Relaxed structures from a DFT study of these cases:
- an O vacancy with added F near the interface of amorphous Al2O3 on amorphous In3GaZn2O8
- an O vacancy near the interface of amorphous Al2O3 on amorphous In3GaZn2O8

They can include metastable forms and reference structures, such as a clean host or a free molecule. Learned potentials proposed many of the starting structures, and made any amorphous part.

A periodic cell (Al52Ga10In30O157Zn20, charge +2), relaxed in r2SCAN:
269
Lattice="11 0 0 0 11 0 0 0 26.1985" pbc="T T T"
O 0.329 10.073 0.217
O 7.529 9.475 0.272
In 8.246 3.486 0.418
In 2.547 3.732 0.639
O 5.552 7.151 0.647
Zn 6.893 0.232 0.81
Zn 3.588 0.339 0.771
O 9.234 5.154 1.014
Ga 5.727 5.255 1.054
In 3.472 7.439 1.089
In 9.384 9.118 1.114
O 5.971 3.169 1.171
O 1.322 7.725 1.167
O 3.851 5.198 1.417
In 0.088 6.026 1.401
Zn 0.037 2.427 1.619
O 3.268 9.666 1.732
O 9.175 2.216 1.762
O 3.287 2.028 1.922
Zn 1.333 9.716 1.952
O 1.032 3.976 2.272
O 9.413 7.48 2.421
O 5.846 0.11 2.457
O 0.838 0.796 2.585
Zn 8.458 5.699 2.706
O 8.849 10.506 2.653
In 5.329 2.121 2.825
O 6.527 5.594 2.769
O 3.967 7.232 3.154
Zn 4.106 5.155 3.409
Ga 10.331 0.117 3.544
Ga 2.333 1.527 3.47
In 4.307 9.455 3.542
Zn 8.864 2.699 3.584
O 0.547 6.499 3.62
O 0.215 9.43 3.617
O 7.151 1.967 4
O 9.424 4.486 4.032
Ga 10.172 7.718 4.119
Zn 2.313 7.101 4.225
O 6.158 8.92 4.236
In 7.258 10.699 4.179
O 3.537 0.355 4.272
O 4.668 3.504 4.25
In 0.616 4.423 4.312
In 6.399 6.865 4.535
O 10.035 1.468 4.735
O 2.617 5.281 4.82
O 1.717 2.538 4.891
O 8.516 7.103 5.033
O 2.988 8.663 5.181
Zn 1.219 9.43 5.284
In 6.293 2.81 5.72
O 6.825 4.916 5.699
O 8.752 10.168 5.73
O 10.836 8.092 5.9
O 6.308 0.51 6.009
Zn 4.227 0.464 6.067
In 3.123 3.825 6.105
In 8.919 4.974 6.067
O 0.066 4.755 6.343
O 5.255 6.953 6.297
Zn 1.131 1.486 6.502
In 9.084 1.047 6.589
O 4.427 2.331 6.641
O 1.429 10.581 6.755
O 8.168 2.945 6.883
In 8.832 8.358 6.852
Zn 0.378 6.526 7.01
In 3.911 8.229 7.081
Zn 5.841 5.445 7.308
O 4.286 10.249 7.602
O 1.997 2.855 7.671
O 9.37 6.414 7.651
O 1.816 7.712 7.817
O 10.702 1.343 7.869
In 6.397 10.743 7.985
O 4.158 4.726 8.095
O 7.233 8.783 8.147
Ga 1.022 9.432 8.096
O 8.233 0.669 8.623
In 3.88 2.626 8.722
O 10.255 9.117 8.731
O 5.861 1.754 8.789
O 6.854 4.871 8.941
In 7.646 2.828 9.022
In 0.363 2.997 9.036
Zn 8.67 5.623 9.252
O 4.309 8.012 9.261
O 9.479 3.829 9.7
Zn 2.385 7.34 9.691
In 9.782 10.974 9.729
O 1.69 9.798 9.782
In 3.827 10.055 9.822
O 3.298 1.09 10.025
In 4.947 5.201 10.059
In 6.63 8.283 10.095
O 5.929 10.29 10.13
O 1.872 3.579 10.38
O 8.603 7.216 10.43
Ga 10.281 8.025 10.354
O 0.646 6.847 10.529
O 10.796 1.508 10.602
Zn 1.513 0.544 10.711
Zn 5.766 1.242 10.664
O 4.657 3.28 10.726
O 3.278 6.226 11.044
O 6.079 6.527 11.198
O 7.484 2.236 11.29
O 10.031 9.515 11.482
Ga 3.14 2.678 11.657
In 1.544 5.195 11.696
In 9.424 2.988 11.814
O 3.631 9.534 12.001
Zn 7.973 6.339 12.095
In 4.456 7.498 12.255
O 2.148 1.264 12.382
O 5.141 1.3 12.528
O 10.874 4.339 12.55
O 6.183 8.734 12.49
O 8.139 4.567 12.659
Ga 6.424 2.545 12.917
O 2.86 4.02 12.922
Zn 5.337 10.46 12.919
O 10.068 1.517 13.275
Ga 9.912 9.013 13.281
O 8.66 7.619 13.463
Ga 0.878 1.423 13.647
In 2.365 9.393 13.633
O 5.805 4.056 13.845
O 0.542 8.245 13.81
O 3.401 7.526 13.993
Al 0.001 4.255 14.28
Al 7.617 4.28 14.325
O 7.673 2.47 14.353
Zn 3.969 4.323 14.396
In 6.995 8.406 14.396
O 1.24 10.883 14.568
O 6.299 10.376 14.666
O 0.866 2.832 14.805
O 1.055 5.54 14.79
O 9.401 10.023 14.771
In 9.154 1.224 15.148
O 9.438 4.514 15.112
Al 0.646 7.191 15.219
O 7.268 5.691 15.448
O 3.063 9.399 15.685
O 4 5.769 15.843
Al 3.63 7.663 15.839
O 5.61 7.688 15.902
O 10.013 7.37 15.998
Al 8.952 5.942 16.068
O 2.855 3.598 16.273
Al 9.646 9.14 16.317
Al 1.813 10.519 16.261
Al 6.681 10.489 16.328
Al 2.059 5.256 16.383
Al 5.713 5.91 16.401
O 1.905 7.088 16.46
Al 1.173 2.628 16.578
O 7.836 8.928 16.605
O 10.339 2.08 16.744
O 7.933 0.561 16.782
O 2.052 1.135 16.862
O 0.244 9.746 16.924
O 0.536 4.337 17.139
O 5.588 4.372 17.404
O 5.492 9.844 17.429
Al 9.733 3.592 17.462
O 8.886 5.194 17.644
Al 6.431 8.243 17.573
Al 3.941 3.783 17.662
O 7.961 2.967 17.845
O 3.969 7.744 17.866
O 6.689 6.489 17.956
Al 7.214 4.533 18.179
O 2.569 10.245 18.182
O 2.692 5.151 18.292
Al 7.863 1.315 18.378
Al 4.069 9.421 18.365
O 4.106 2.296 18.542
Al 2.512 1.134 18.694
O 1.38 2.57 18.741
Al 0.819 9.625 18.662
Al 2.706 6.918 18.818
Al 1.071 4.354 19.064
O 1.345 7.998 19.123
O 6.415 0.656 19.151
O 10.166 3.499 19.24
O 6.814 8.581 19.293
O 10.144 9.115 19.271
O 9.282 0.908 19.376
O 0.087 5.777 19.45
O 0.774 0.22 19.547
Al 10.849 1.846 19.547
Al 7.231 6.866 19.758
O 7.478 4.822 19.914
Al 10.686 7.467 19.91
Al 5.043 1.628 19.961
Al 9.436 5.078 19.964
O 8.95 6.848 20.034
O 4.497 9.391 20.142
O 3.351 0.879 20.332
Al 6.339 10.047 20.319
Al 9.442 10.368 20.27
O 3.409 6.754 20.446
O 1.86 4.288 20.836
O 5.908 6.445 20.887
O 5.9 2.893 20.967
O 7.936 10.252 21.086
O 0.437 1.917 21.262
Al 4.774 7.8 21.263
O 5.53 0.429 21.384
Al 6.106 4.691 21.356
Al 0.922 0.201 21.484
Al 3.773 10.529 21.475
O 9.812 4.683 21.646
Al 2.916 5.519 21.599
O 0.124 7.473 21.628
O 2.065 9.849 21.551
O 10.381 10.415 21.741
O 6.107 8.843 21.97
Al 1.366 3.115 22.075
O 4.334 4.614 22.201
Al 6.474 1.722 22.307
Al 1.669 8.173 22.397
Al 0.075 5.787 22.543
O 3.581 8.222 22.568
O 8.144 2.298 22.686
Al 7.511 9.592 22.671
O 7.161 4.877 22.849
O 1.852 6.3 22.764
O 2.757 2.422 22.983
Al 8.787 4.088 22.976
O 0.621 4.054 23.32
O 3.95 10.912 23.293
O 0.992 0.438 23.43
Al 10.4 9.993 23.439
Al 4.114 3.436 23.519
O 8.929 8.898 23.482
O 6.993 0.098 23.578
O 5.562 2.423 23.69
O 9.814 5.903 23.808
Al 2.628 0.877 23.881
O 0.705 8.813 23.869
O 4.958 6.403 24.133
Al 4.102 7.879 24.208
Al 8.503 1.493 24.26
Al 6.518 5.753 24.27
Al 5.376 10.784 24.354
Al 9.205 7.385 24.45
O 9.801 0.319 24.568
O 9.311 3.358 24.6
O 5.344 9.078 24.819
O 7.514 7.107 24.873
Al 0.04 3.858 24.954
O 3.973 3.384 25.302
O 2.772 8.035 25.341
Al 0.5 0.61 25.359
O 2.32 0.629 25.558
Al 5.656 2.588 25.598
O 6.565 4.58 25.597
Al 0.981 8.411 25.634
O 7.433 1.776 25.664
O 5.156 0.757 25.829
O 10.222 7.779 25.832
Al 6.507 8.207 25.849
O 0.42 2.335 25.863
O 0.999 4.952 25.961

A periodic cell (Al52Ga10In30O157Zn20), relaxed in r2SCAN:
269
Lattice="11 0 0 0 11 0 0 0 26.1985" pbc="T T T"
O 7.541 9.476 0.239
O 0.331 10.069 0.203
In 8.242 3.522 0.391
In 2.557 3.747 0.64
O 5.542 7.166 0.621
Zn 6.934 0.239 0.802
Zn 3.595 0.338 0.763
O 9.22 5.187 1.012
Ga 5.732 5.276 1.047
O 5.973 3.193 1.145
In 3.465 7.457 1.104
In 9.395 9.105 1.08
O 1.31 7.733 1.153
O 3.854 5.219 1.417
In 0.09 6.025 1.417
Zn 0.048 2.414 1.623
O 9.178 2.242 1.708
O 3.27 9.677 1.739
O 3.29 2.032 1.908
Zn 1.333 9.717 1.957
O 1.035 3.979 2.265
O 5.857 0.111 2.425
O 9.451 7.49 2.41
O 0.863 0.79 2.57
O 8.858 10.514 2.579
Zn 8.457 5.727 2.723
In 5.336 2.118 2.789
O 6.522 5.637 2.759
O 3.932 7.264 3.167
Zn 4.13 5.185 3.422
Ga 10.327 0.088 3.522
Ga 2.345 1.539 3.474
Zn 8.87 2.725 3.534
O 0.575 6.51 3.619
O 0.25 9.437 3.639
In 4.28 9.456 3.574
O 7.161 1.965 3.946
O 9.44 4.503 4.02
Ga 10.197 7.732 4.125
O 4.715 3.518 4.201
O 6.151 8.928 4.216
In 7.268 10.701 4.157
O 3.562 0.377 4.28
In 0.651 4.434 4.317
Zn 2.317 7.12 4.305
O 10.036 1.5 4.615
In 6.418 6.891 4.584
O 2.664 5.284 4.829
O 1.773 2.577 4.887
O 8.543 7.132 5.017
O 2.951 8.718 5.233
Zn 1.182 9.487 5.387
In 6.316 2.885 5.631
O 8.849 10.164 5.582
O 6.851 5 5.69
O 10.849 8.095 5.907
O 6.357 0.493 6.007
Zn 4.324 0.506 6.055
In 8.962 4.989 6.07
In 3.139 3.89 6.21
O 0.117 4.846 6.31
O 5.156 6.936 6.282
In 9.15 1.046 6.488
Zn 1.18 1.588 6.524
O 4.524 2.381 6.626
O 8.125 2.956 6.767
In 8.879 8.41 6.859
O 1.181 10.657 6.871
Zn 0.392 6.568 7.076
In 3.889 8.263 7.142
Zn 5.86 5.482 7.329
O 10.615 1.994 7.511
O 4.296 10.31 7.625
O 2.125 2.831 7.745
O 9.364 6.423 7.663
O 1.786 7.76 7.881
O 7.169 8.739 8.006
In 6.43 10.764 8.033
O 4.164 4.721 8.083
Ga 0.928 9.47 8.225
O 8.359 0.561 8.407
In 4.002 2.541 8.715
O 10.174 9.146 8.796
In 7.764 2.772 8.875
O 6.819 4.827 8.929
O 5.939 1.71 8.978
In 0.366 3.019 9.101
Zn 8.633 5.596 9.257
O 4.369 8.031 9.256
O 9.433 3.852 9.729
Zn 2.28 7.511 9.832
O 1.811 9.656 9.847
In 6.566 8.161 9.938
In 3.952 10.126 9.882
O 3.232 1.092 10.017
In 4.801 5.221 10.056
In 9.239 0.081 10.21
O 6.075 10.197 10.202
Ga 10.151 8.051 10.346
O 10.831 1.351 10.4
O 1.788 3.748 10.409
O 8.504 7.186 10.429
O 0.527 6.913 10.637
Zn 1.47 0.433 10.669
O 4.604 3.269 10.738
O 7.942 1.688 10.909
Zn 5.95 1.732 11.034
O 3.195 6.315 11.074
O 6.018 6.481 11.178
O 9.843 9.512 11.53
Ga 2.965 2.748 11.563
In 9.241 2.96 11.878
In 1.402 5.321 11.868
O 3.729 9.536 12.004
Zn 7.878 6.356 12.157
O 2.078 1.287 12.324
In 4.495 7.489 12.299
O 10.793 4.069 12.502
O 7.936 4.511 12.669
O 6.253 8.604 12.657
O 5.323 1.264 12.79
O 2.852 4.077 12.839
Zn 5.529 10.385 12.767
O 10.004 1.423 13.316
Ga 9.915 8.948 13.307
O 8.699 7.54 13.504
Ga 0.828 1.425 13.62
In 2.448 9.451 13.628
O 0.615 8.352 13.729
O 3.401 7.52 14.002
O 0.953 5.645 14.089
Al 10.991 4.209 14.234
O 5.568 3.849 14.299
Al 7.343 4.145 14.276
Zn 3.759 4.482 14.371
Ga 5.743 1.947 14.488
O 7.62 2.398 14.55
In 7.131 8.505 14.564
O 1.284 10.914 14.56
O 6.313 10.427 14.694
O 0.963 2.849 14.762
O 9.384 9.92 14.815
Al 0.746 7.091 14.976
In 9.136 1.103 15.218
O 9.575 4.412 15.287
O 7.29 5.63 15.364
O 3.073 9.389 15.7
Al 3.638 7.641 15.847
O 4.033 5.772 15.904
O 10.192 7.253 15.866
O 5.623 7.668 15.921
Al 8.965 5.957 15.992
Al 1.814 10.507 16.246
Al 6.166 0.048 16.298
O 3.015 3.527 16.279
O 1.92 6.92 16.25
Al 9.748 8.962 16.307
Al 5.756 5.846 16.383
Al 1.251 2.629 16.536
O 8.063 8.46 16.62
O 10.418 2.038 16.721
Al 2.372 5.209 16.692
O 7.833 0.398 16.794
O 2.105 1.123 16.834
Al 4.556 2.884 16.892
O 0.278 9.719 16.924
O 0.685 4.335 17.028
O 5.735 4.173 17.216
Al 9.791 3.641 17.259
O 5.486 9.856 17.393
Al 6.519 8.267 17.482
O 8.885 5.218 17.61
O 8.048 2.91 17.775
O 3.865 7.759 17.861
O 6.589 6.411 17.958
Al 7.264 4.465 18.114
O 2.583 10.252 18.205
Al 7.931 1.265 18.332
O 4.265 1.966 18.347
Al 4.08 9.41 18.349
O 2.558 5.314 18.446
Al 2.559 1.123 18.667
O 1.458 2.581 18.736
Al 0.823 9.635 18.661
Al 2.696 6.979 18.936
Al 1.092 4.39 19.048
O 10.223 3.524 19.114
O 6.492 0.628 19.155
O 1.32 8.026 19.162
O 6.803 8.562 19.236
O 10.135 9.121 19.259
O 9.324 0.914 19.359
O 0.045 5.791 19.434
O 0.784 0.23 19.529
Al 10.887 1.879 19.47
Al 7.193 6.831 19.687
Al 5.093 1.572 19.927
O 7.471 4.763 19.866
Al 9.429 5.063 19.888
Al 10.645 7.468 19.9
O 8.907 6.836 20.02
O 4.514 9.398 20.135
O 3.365 0.933 20.348
Al 6.368 10.019 20.279
Al 9.459 10.382 20.252
O 3.408 6.816 20.541
O 5.89 2.869 20.942
O 1.822 4.328 20.874
O 5.908 6.43 20.868
O 7.954 10.233 21.064
O 0.43 1.934 21.226
Al 6.114 4.672 21.305
Al 4.797 7.802 21.297
Al 0.926 0.223 21.439
O 5.555 0.403 21.365
O 2.071 9.874 21.535
Al 3.783 10.545 21.457
O 9.814 4.661 21.59
Al 2.915 5.52 21.621
O 0.121 7.474 21.616
O 10.393 10.429 21.725
O 6.138 8.822 21.967
Al 1.344 3.12 22.066
O 4.335 4.602 22.194
Al 6.482 1.716 22.287
Al 1.677 8.183 22.379
Al 0.074 5.782 22.492
O 3.588 8.282 22.587
O 8.146 2.308 22.673
Al 7.529 9.598 22.653
O 7.156 4.871 22.818
O 1.849 6.318 22.781
Al 8.802 4.117 22.948
O 2.735 2.431 22.986
O 0.6 4.059 23.315
O 3.961 10.941 23.277
O 0.982 0.448 23.419
Al 10.423 10.017 23.422
Al 4.111 3.423 23.501
O 8.95 8.916 23.467
O 7.001 0.102 23.561
O 5.56 2.413 23.673
O 9.776 5.901 23.739
Al 2.621 0.875 23.865
O 0.722 8.83 23.855
O 4.963 6.434 24.088
Al 8.515 1.518 24.248
Al 6.515 5.764 24.228
Al 4.1 7.904 24.213
Al 5.383 10.805 24.341
Al 9.206 7.39 24.409
O 9.803 0.333 24.563
O 9.315 3.369 24.587
O 7.511 7.121 24.836
O 5.341 9.101 24.816
Al 0.048 3.848 24.952
O 3.976 3.394 25.287
O 2.776 8.041 25.349
Al 0.505 0.609 25.355
O 2.326 0.615 25.543
O 7.433 1.792 25.645
Al 5.658 2.593 25.583
O 6.562 4.608 25.571
Al 0.982 8.411 25.619
O 5.161 0.769 25.821
O 10.227 7.77 25.79
Al 6.508 8.216 25.825
O 0.433 2.332 25.857
O 0.992 4.953 25.959

A periodic cell (Al52Ga10In30O157Zn20, charge +2), relaxed in r2SCAN:
269
Lattice="11 0 0 0 11 0 0 0 26.1985" pbc="T T T"
O 7.546 9.453 0.223
O 0.342 10.038 0.192
In 8.23 3.493 0.408
In 2.576 3.725 0.623
O 5.535 7.132 0.582
Zn 3.604 0.318 0.738
Zn 6.939 0.219 0.773
Ga 5.74 5.249 1.029
O 9.228 5.16 0.987
O 5.992 3.158 1.129
In 3.471 7.429 1.096
In 9.4 9.086 1.072
O 1.326 7.706 1.154
O 3.868 5.189 1.409
In 0.101 5.996 1.405
Zn 0.073 2.398 1.608
O 9.205 2.212 1.689
O 3.286 9.658 1.717
O 3.31 2.01 1.881
Zn 1.351 9.692 1.942
O 1.053 3.962 2.255
O 5.879 0.092 2.409
O 9.466 7.466 2.395
O 0.887 0.771 2.556
O 8.878 10.5 2.566
O 6.535 5.616 2.741
Zn 8.47 5.713 2.695
In 5.347 2.098 2.783
O 3.979 7.246 3.151
Ga 2.368 1.52 3.449
Zn 4.157 5.17 3.408
Ga 10.346 0.082 3.506
Zn 8.903 2.719 3.511
In 4.325 9.458 3.531
O 0.599 6.493 3.611
O 0.261 9.422 3.612
O 7.188 1.964 3.92
O 9.464 4.499 3.998
Ga 10.224 7.72 4.099
In 7.299 10.698 4.129
O 4.729 3.502 4.21
O 6.177 8.931 4.226
O 3.617 0.387 4.255
In 0.676 4.421 4.309
Zn 2.347 7.109 4.262
O 10.069 1.502 4.601
In 6.435 6.885 4.555
O 2.685 5.28 4.823
O 1.808 2.562 4.867
O 8.564 7.126 5
O 2.988 8.714 5.182
Zn 1.216 9.477 5.333
In 6.37 2.874 5.617
O 8.884 10.171 5.557
O 6.876 4.985 5.687
O 10.883 8.094 5.883
Zn 4.367 0.513 6.028
O 6.415 0.521 5.996
In 8.986 5.019 6.032
In 3.207 3.849 6.142
O 0.127 4.819 6.316
O 5.202 6.923 6.268
In 9.169 1.048 6.466
Zn 1.226 1.56 6.486
O 4.586 2.374 6.646
O 8.185 2.971 6.778
In 8.914 8.425 6.812
O 1.309 10.636 6.819
Zn 0.434 6.561 7.034
In 3.91 8.258 7.07
Zn 5.885 5.462 7.317
O 10.681 1.841 7.551
O 9.395 6.455 7.63
O 4.363 10.309 7.606
O 2.167 2.84 7.707
O 1.82 7.765 7.85
O 7.197 8.8 7.951
In 6.467 10.814 8.016
O 4.22 4.716 8.119
Ga 0.955 9.475 8.167
O 8.387 0.576 8.416
In 4.038 2.581 8.722
O 10.206 9.183 8.769
In 7.835 2.796 8.87
O 5.986 1.732 8.997
In 0.426 3.028 9.018
O 6.866 4.887 8.976
Zn 8.719 5.617 9.217
O 4.4 7.999 9.178
O 9.538 3.896 9.71
Zn 2.342 7.532 9.788
In 6.577 8.106 9.788
O 1.824 9.698 9.795
In 3.942 10.116 9.783
O 3.299 1.112 10.026
In 4.887 5.273 10.071
In 9.332 0.132 10.194
Ga 10.194 8.078 10.304
O 6.053 10.1 10.308
O 10.894 1.436 10.45
O 1.83 3.704 10.395
O 8.541 7.207 10.389
O 0.583 6.938 10.586
Zn 1.526 0.471 10.654
O 4.65 3.327 10.782
O 8.043 1.774 10.885
Zn 6.061 1.893 11.011
O 3.257 6.335 11.063
O 6.049 6.625 11.257
O 9.893 9.525 11.514
Ga 3.016 2.755 11.584
In 1.483 5.312 11.72
In 9.395 3.039 11.843
O 3.683 9.473 11.927
Zn 7.947 6.304 12.076
Zn 5.517 10.389 12.322
O 2.152 1.278 12.351
In 4.492 7.498 12.393
O 10.81 4.386 12.582
O 7.967 4.489 12.643
O 5.475 1.209 12.691
O 2.818 4.086 12.879
O 6.058 8.784 13.12
O 10.044 1.47 13.264
Ga 9.917 8.924 13.277
O 8.694 7.518 13.428
Ga 0.861 1.398 13.609
In 2.458 9.447 13.621
O 0.598 8.266 13.72
O 3.296 7.496 14.031
Ga 5.875 1.953 14.323
O 5.643 3.812 14.304
Al 7.449 4.157 14.297
Al 10.998 4.235 14.306
Zn 3.793 4.313 14.449
O 7.699 2.389 14.511
O 1.241 10.868 14.549
O 1.115 5.498 14.74
In 7.205 8.298 14.672
O 0.857 2.793 14.789
O 9.3 9.901 14.77
Al 0.739 7.171 15.096
In 9.174 1.107 15.196
O 9.474 4.446 15.218
O 7.255 5.697 15.376
O 5.249 0.975 15.668
O 3.073 9.395 15.694
O 3.973 5.779 15.88
O 10.127 7.307 15.873
Al 3.607 7.658 15.882
Al 8.952 5.971 16.023
O 5.583 7.707 15.969
O 2.828 3.595 16.248
Al 1.823 10.505 16.247
Al 9.701 9.029 16.328
Al 2.038 5.265 16.393
Al 5.695 5.9 16.401
O 1.875 7.084 16.444
Al 1.174 2.595 16.564
O 8.012 8.52 16.643
O 7.89 0.367 16.797
O 10.344 2.028 16.761
O 2.046 1.109 16.865
O 0.254 9.731 16.908
Al 6.088 0.356 17.001
O 0.536 4.321 17.096
Al 9.752 3.666 17.288
O 5.587 4.332 17.381
O 8.027 3.021 17.622
Al 3.933 3.784 17.623
O 8.895 5.27 17.63
Al 6.488 8.278 17.551
O 5.467 9.815 17.562
O 3.892 7.692 17.89
O 6.633 6.45 17.957
Al 7.229 4.535 18.107
Al 8.029 1.406 18.241
O 2.56 10.22 18.207
O 2.656 5.125 18.284
Al 4.019 9.331 18.423
O 3.994 2.339 18.563
Al 2.489 1.123 18.684
O 6.32 1.08 18.664
O 1.346 2.549 18.72
Al 0.81 9.604 18.651
Al 2.657 6.869 18.849
Al 1.045 4.323 19.04
O 10.134 3.493 19.148
O 1.324 7.983 19.144
O 10.124 9.092 19.241
O 6.821 8.509 19.3
O 9.241 0.911 19.407
O 0.09 5.761 19.428
O 0.736 0.207 19.521
Al 10.82 1.851 19.507
Al 7.21 6.778 19.717
Al 5.045 1.647 19.877
O 7.473 4.754 19.861
Al 9.428 5.043 19.903
Al 10.654 7.442 19.898
O 8.928 6.805 20.03
O 4.472 9.251 20.199
Al 9.413 10.333 20.245
O 3.373 0.823 20.297
O 3.372 6.686 20.475
Al 6.3 9.74 20.482
O 1.825 4.241 20.822
O 5.891 6.372 20.864
O 5.901 2.838 20.959
O 5.661 0.357 21.127
O 7.925 10.121 21.07
O 0.396 1.895 21.232
Al 6.105 4.624 21.33
Al 4.727 7.663 21.329
Al 0.879 0.177 21.442
Al 3.717 10.454 21.408
O 2.017 9.815 21.502
O 9.821 4.64 21.592
Al 2.88 5.44 21.606
O 0.093 7.445 21.618
O 10.344 10.395 21.723
O 6.116 8.723 22.02
Al 1.331 3.073 22.058
O 4.318 4.553 22.18
Al 6.517 1.636 22.259
Al 1.641 8.134 22.379
Al 0.054 5.753 22.501
O 3.536 8.219 22.575
O 8.167 2.278 22.668
O 1.823 6.262 22.749
Al 7.536 9.531 22.701
O 7.161 4.842 22.816
O 2.734 2.38 22.949
Al 8.809 4.103 22.955
O 3.993 10.917 23.172
O 0.605 4.024 23.303
O 0.987 0.398 23.38
Al 10.417 9.984 23.425
O 6.945 0.053 23.482
Al 4.116 3.36 23.477
O 8.957 8.877 23.5
O 5.56 2.343 23.636
O 9.759 5.855 23.747
Al 2.631 0.817 23.809
O 0.715 8.792 23.853
O 4.974 6.421 24.005
Al 6.514 5.742 24.22
Al 4.092 7.87 24.203
Al 8.596 1.567 24.26
Al 5.37 10.78 24.313
Al 9.208 7.343 24.435
O 9.823 0.317 24.556
O 9.341 3.335 24.587
O 7.505 7.099 24.831
O 5.327 9.078 24.797
Al 0.075 3.814 24.951
Al 0.532 0.569 25.347
O 3.988 3.356 25.26
O 2.773 7.995 25.337
O 2.356 0.536 25.485
O 7.448 1.765 25.614
Al 5.671 2.559 25.554
O 6.557 4.578 25.552
Al 0.989 8.376 25.619
O 5.168 0.739 25.794
O 0.484 2.295 25.841
O 10.24 7.728 25.8
Al 6.503 8.2 25.813
O 1.01 4.929 25.946
